Relaxed structures: Pnma YF3(010) on Fd-3m La2Zr2O7(110)

3 cells of YF3(010) on 1 of La2Zr2O7(110), with [101] along [1-10]; the film is strained by +1.5% and −2.3% in the plane and +0.7% along its normal. The learned potential PET-MAD placed the film on the substrate, for up to three pairs of terminations. DFT then relaxed up to 6 Å on each side of the interface, with the rest of the substrate held and the rest of the film rigid, and the same atoms of each slab alone.

The strained slab of Pnma YF3(010) alone (108 F and 36 Y atoms), relaxed in r2SCAN+rVV10:
144
Lattice="7.6252 0 0 0 10.7837 0 0 0 33.6" pbc="T T F"
F 4.519 0.331 6.918
F 6.515 2.902 6.917
F 1.979 3.926 6.918
F 3.972 6.497 6.917
F 7.06 7.521 6.917
F 1.431 10.091 6.917
F 0.764 1.718 8.126
F 4.028 2.494 8.126
F 5.848 5.311 8.126
F 1.485 6.089 8.124
F 3.305 8.906 8.124
F 6.568 9.684 8.126
Y 2.711 0.581 8.183
Y 6.146 1.115 8.183
Y 0.17 4.175 8.183
Y 3.606 4.709 8.183
Y 5.253 7.771 8.183
Y 1.062 8.304 8.183
F 4.505 0.273 9.51
F 6.453 2.909 9.509
F 1.964 3.868 9.51
F 3.911 6.504 9.509
F 7.046 7.463 9.51
F 1.369 10.098 9.509
F 6.853 0.523 10.328
F 2.391 1.443 10.329
F 4.311 4.118 10.329
F 7.474 5.038 10.329
F 1.769 7.713 10.329
F 4.933 8.632 10.329
Y 1.061 0.136 11.638
F 4.759 1.94 11.646
F 0.486 2.592 11.644
Y 2.636 3.302 11.638
Y 6.145 3.73 11.638
F 2.218 5.535 11.646
F 5.57 6.187 11.643
Y 0.094 6.896 11.638
Y 3.603 7.325 11.638
F 7.301 9.129 11.644
F 3.028 9.782 11.644
Y 5.177 10.491 11.638
F 6.854 0.55 12.925
F 2.412 1.433 12.924
F 4.312 4.144 12.925
F 7.495 5.028 12.924
F 1.77 7.739 12.925
F 4.954 8.623 12.924
F 4.531 0.237 13.791
F 6.43 2.947 13.792
F 1.989 3.831 13.791
F 3.889 6.541 13.792
F 7.073 7.426 13.791
F 1.347 10.136 13.792
Y 2.695 0.663 15.079
Y 6.213 1.076 15.079
F 0.73 1.796 15.078
F 4.089 2.438 15.081
Y 0.154 4.258 15.079
Y 3.671 4.671 15.079
F 5.814 5.39 15.078
F 1.547 6.032 15.081
Y 5.237 7.853 15.079
Y 1.129 8.265 15.079
F 3.272 8.985 15.078
F 6.631 9.627 15.081
F 4.53 0.238 16.367
F 6.428 2.947 16.366
F 1.988 3.833 16.367
F 3.886 6.541 16.366
F 7.072 7.428 16.367
F 1.344 10.136 16.366
F 6.854 0.547 17.232
F 2.412 1.433 17.233
F 4.313 4.141 17.232
F 7.496 5.027 17.233
F 1.771 7.736 17.232
F 4.954 8.622 17.233
Y 1.064 0.119 18.52
F 4.752 1.944 18.518
F 0.488 2.585 18.523
Y 2.63 3.303 18.52
Y 6.147 3.713 18.52
F 2.21 5.538 18.518
F 5.572 6.18 18.523
Y 0.088 6.897 18.52
Y 3.606 7.308 18.52
F 7.293 9.133 18.518
F 3.03 9.774 18.523
Y 5.171 10.492 18.52
F 6.854 0.55 19.808
F 2.412 1.433 19.807
F 4.312 4.144 19.808
F 7.495 5.028 19.807
F 1.77 7.739 19.808
F 4.954 8.623 19.807
F 4.531 0.237 20.674
F 6.43 2.947 20.675
F 1.989 3.831 20.674
F 3.889 6.541 20.675
F 7.073 7.426 20.674
F 1.347 10.136 20.675
Y 2.694 0.657 21.969
Y 6.212 1.074 21.971
F 0.732 1.795 21.959
F 4.089 2.438 21.957
Y 0.152 4.251 21.969
Y 3.67 4.669 21.971
F 5.815 5.389 21.959
F 1.547 6.033 21.957
Y 5.236 7.846 21.969
Y 1.128 8.263 21.971
F 3.273 8.984 21.959
F 6.631 9.627 21.957
F 4.533 0.258 23.272
F 6.453 2.939 23.275
F 1.991 3.853 23.272
F 3.912 6.534 23.275
F 7.075 7.447 23.272
F 1.37 10.128 23.275
F 6.878 0.517 24.106
F 2.388 1.471 24.103
F 4.337 4.112 24.106
F 7.472 5.066 24.103
F 1.795 7.706 24.106
F 4.93 8.66 24.103
Y 1.048 0.196 25.433
Y 2.688 3.268 25.431
Y 6.131 3.79 25.433
Y 0.146 6.862 25.431
Y 3.59 7.385 25.433
Y 5.23 10.457 25.431
F 4.812 1.887 25.488
F 0.453 2.659 25.489
F 2.271 5.482 25.488
F 5.536 6.254 25.489
F 7.354 9.077 25.488
F 2.995 9.849 25.489
F 6.858 0.456 26.704
F 2.323 1.472 26.708
F 4.316 4.051 26.704
F 7.406 5.067 26.708
F 1.774 7.646 26.704
F 4.865 8.661 26.708
